Relaxed point defects in ZrNb3C4 (Cmmm)

Each is one defect in a periodic cell, named by the atoms that it adds and removes. Nearby atoms may have rearranged, and its site needn't be the most stable one. Unless it was free, the lattice is the bulk crystal's, which may come from another functional.

One C vacancy (C35Nb27Zr9), relaxed in r2SCAN:
71
Lattice="-9.0563 0 3.2056 0 0 9.6169 -4.5281 9.6309 0" pbc="T T T"
C -4.54 1.552 1.608
Nb -2.253 1.632 1.589
Nb -6.787 4.814 1.627
Nb -2.274 4.823 1.581
C -4.528 4.863 1.604
Nb -6.783 7.999 1.608
C -4.524 7.983 1.6
Nb -4.421 0.001 3.204
C -2.323 0.004 3.204
Zr -0.012 0 3.197
Nb -9.039 3.191 3.208
C -6.822 3.198 3.207
Zr -4.536 3.185 3.205
C -2.233 3.22 3.211
C -11.351 6.433 3.203
Zr -9.071 6.445 3.206
C -6.766 6.42 3.206
Nb -4.541 6.419 3.196
C -9.053 1.65 4.81
C -4.544 1.558 4.801
Nb -2.278 1.593 4.842
C -9.055 4.765 4.81
Nb -6.781 4.839 4.776
C -4.527 4.863 4.808
Nb -6.798 8.028 4.828
C -4.532 7.981 4.812
C -9.075 8.078 4.803
Nb -6.809 1.703 4.899
Nb -11.338 7.93 4.902
C -6.774 0.002 6.396
Nb -4.556 0 6.374
C -2.297 -0.001 6.411
Nb -9.078 3.203 6.403
C -6.824 3.203 6.408
Zr -4.511 3.212 6.41
C -2.233 3.222 6.406
C -11.349 6.429 6.409
Zr -9.039 6.419 6.409
C -6.76 6.409 6.417
Nb -4.547 6.431 6.421
Nb -6.778 1.568 8.02
C -4.524 1.55 8.014
Nb -2.257 1.598 7.998
C -9.063 1.658 8.013
C -9.058 4.77 8.015
Nb -6.801 4.776 8.017
Nb -2.256 4.794 8.043
Nb -11.324 4.851 8.008
C -4.532 4.863 8.013
Nb -6.783 8.04 7.988
C -4.525 7.981 8.017
Nb -11.313 8.06 8.008
C -9.049 8.074 8.016
Zr -9.041 0 9.632
C -6.758 -0.001 9.631
Nb -4.532 0 9.649
Zr -0.053 0 9.618
Nb -9.077 3.204 9.62
C -6.82 3.201 9.619
Zr -4.516 3.211 9.618
C -2.23 3.212 9.616
C -11.347 6.428 9.621
Zr -9.036 6.424 9.618
C -6.756 6.414 9.611
Nb -4.519 6.444 9.613
C -6.799 9.628 9.621
Nb -6.811 1.706 11.13
Nb -11.337 7.927 11.132
C -9.05 1.646 11.221
C -9.06 4.769 11.22
C -9.068 8.078 11.222
